Relaxed surfaces of AgGdSe2 (R-3m)

Miller indices refer to the conventional cell with roughly a = 4.2 Å, c = 19.8 Å. A slab's termination, or an adsorbate's site, needn't be the most stable one. Unless it was free, the lattice is the bulk crystal's, which may come from another functional.

A (0001) slab (4 Ag, 4 Gd and 8 Se atoms), relaxed in r2SCAN with the first 6 atoms held:
16
Lattice="4.2009 0 0 0 7.2761 0 0 0 28.2042" pbc="T T F"
Se 0 0 12.487
Se 2.1 3.638 12.487
Ag 0 2.425 14.102
Ag 2.1 6.063 14.102
Se 2.1 1.213 15.718
Se 0 4.851 15.718
Ag 2.1 3.69 8.577
Se 0 2.33 9.235
Se 2.1 6.141 9.3
Gd 2.1 1.199 10.925
Gd 0 4.882 10.857
Gd 0 0.014 17.279
Gd 2.1 3.606 17.347
Se 0 2.348 18.904
Se 2.1 6.159 18.969
Ag 0 4.798 19.627

A (0001) slab (4 Ag, 4 Gd and 8 Se atoms), relaxed in r2SCAN with the first 8 atoms held:
16
Lattice="4.2009 0 0 0 7.2761 0 0 0 26.5888" pbc="T T F"
Se 2.1 1.213 10.871
Se 0 4.851 10.871
Ag 0 0 12.487
Ag 2.1 3.638 12.487
Se 0 2.425 14.102
Se 2.1 6.063 14.102
Gd 2.1 1.213 15.693
Gd 0 4.851 15.693
Se 0 0.003 7.706
Se 2.1 3.641 7.706
Gd 0 2.428 9.1
Gd 2.1 6.066 9.1
Se 2.1 3.635 17.491
Se 0 7.273 17.491
Ag 0 2.421 18.336
Ag 2.1 6.059 18.336

A (1 0 -1 10) slab (12 Ag, 12 Gd and 24 Se atoms), relaxed in r2SCAN with the first 20 atoms held:
48
Lattice="8.4018 0 0 0 13.7178 0 0 0 27.2838" pbc="T T F"
Se 0 11.476 11.93
Se 4.201 11.476 11.93
Se 2.1 4.605 11.952
Se 6.301 4.605 11.952
Gd 0 2.79 12.792
Gd 4.201 2.79 12.792
Ag 2.1 9.648 12.792
Ag 6.301 9.648 12.792
Se 2.1 0.974 13.631
Se 6.301 0.974 13.631
Se 0 7.821 13.653
Se 4.201 7.821 13.653
Gd 2.1 6.006 14.492
Gd 6.301 6.006 14.492
Ag 0 12.865 14.492
Ag 4.201 12.865 14.492
Se 0 4.19 15.331
Se 4.201 4.19 15.331
Se 2.1 11.037 15.353
Se 6.301 11.037 15.353
Ag 0.016 13.188 8.45
Se 6.304 11.706 8.51
Se 2.148 11.753 8.577
Se 2.172 8.067 9.278
Gd 4.257 10.012 9.542
Gd 0.014 9.975 9.568
Ag 6.253 2.807 10.129
Se 4.151 1.341 10.199
Se 0.042 1.414 10.195
Se 6.309 8.234 10.241
Ag 4.043 6.964 11.041
Gd 2.132 13.275 11.011
Gd 6.259 13.293 10.968
Ag 1.173 7.158 11.429
Ag 5.129 1.637 15.854
Ag 2.258 1.831 16.243
Gd 0.042 9.22 16.316
Gd 4.17 9.239 16.273
Se 8.394 0.562 17.043
Se 6.259 7.382 17.089
Se 2.15 7.454 17.085
Ag 0.048 5.988 17.155
Gd 2.044 12.501 17.742
Gd 6.287 12.538 17.716
Se 4.129 0.728 18.006
Se 4.153 10.76 18.707
Ag 6.285 9.326 18.834
Se 8.399 10.807 18.774

A (10-17) slab (12 Ag, 12 Gd and 24 Se atoms), relaxed in r2SCAN with the first 18 atoms held:
48
Lattice="8.4018 0 0 -2.1004 10.6384 0 0 0 28.5367" pbc="T T F"
Ag 0 5.806 12.076
Ag 4.201 5.806 12.076
Se 2.1 3.865 12.634
Se 6.301 3.865 12.634
Gd 0 1.938 13.172
Gd 4.201 1.938 13.172
Se 2.1 0.012 13.71
Se 6.301 0.012 13.71
Ag 2.1 8.709 14.268
Ag 6.301 8.709 14.268
Se 0 6.768 14.826
Se 4.201 6.768 14.826
Gd 2.1 4.841 15.365
Gd 6.301 4.841 15.365
Se 0 2.915 15.903
Se 4.201 2.915 15.903
Ag 2.1 0.973 16.461
Ag 6.301 0.973 16.461
Se 0.037 8.488 8.284
Se 4.164 8.487 8.286
Ag 6.301 9.942 8.396
Gd 2.096 6.643 9.115
Gd 6.305 6.658 9.119
Se 0.003 4.761 9.32
Se 4.198 4.771 9.286
Ag 2.139 3.035 10.015
Ag 6.26 3.034 10.009
Se 0 1.054 10.346
Se 4.201 1.026 10.398
Gd 0.039 9.744 10.903
Gd 4.163 9.744 10.9
Se 2.102 7.815 11.628
Se 6.301 7.842 11.624
Se 2.099 9.603 16.909
Se 6.302 9.576 16.912
Gd 0.039 7.674 17.636
Gd 4.162 7.674 17.634
Se 2.1 5.753 18.139
Se 6.301 5.725 18.191
Ag 0.041 3.746 18.527
Ag 4.162 3.745 18.521
Se 6.299 2.019 19.217
Se 2.104 2.009 19.25
Gd -0.004 0.123 19.417
Gd 4.205 0.137 19.421
Ag 6.302 7.476 20.141
Se 0.037 8.932 20.251
Se 4.164 8.931 20.253
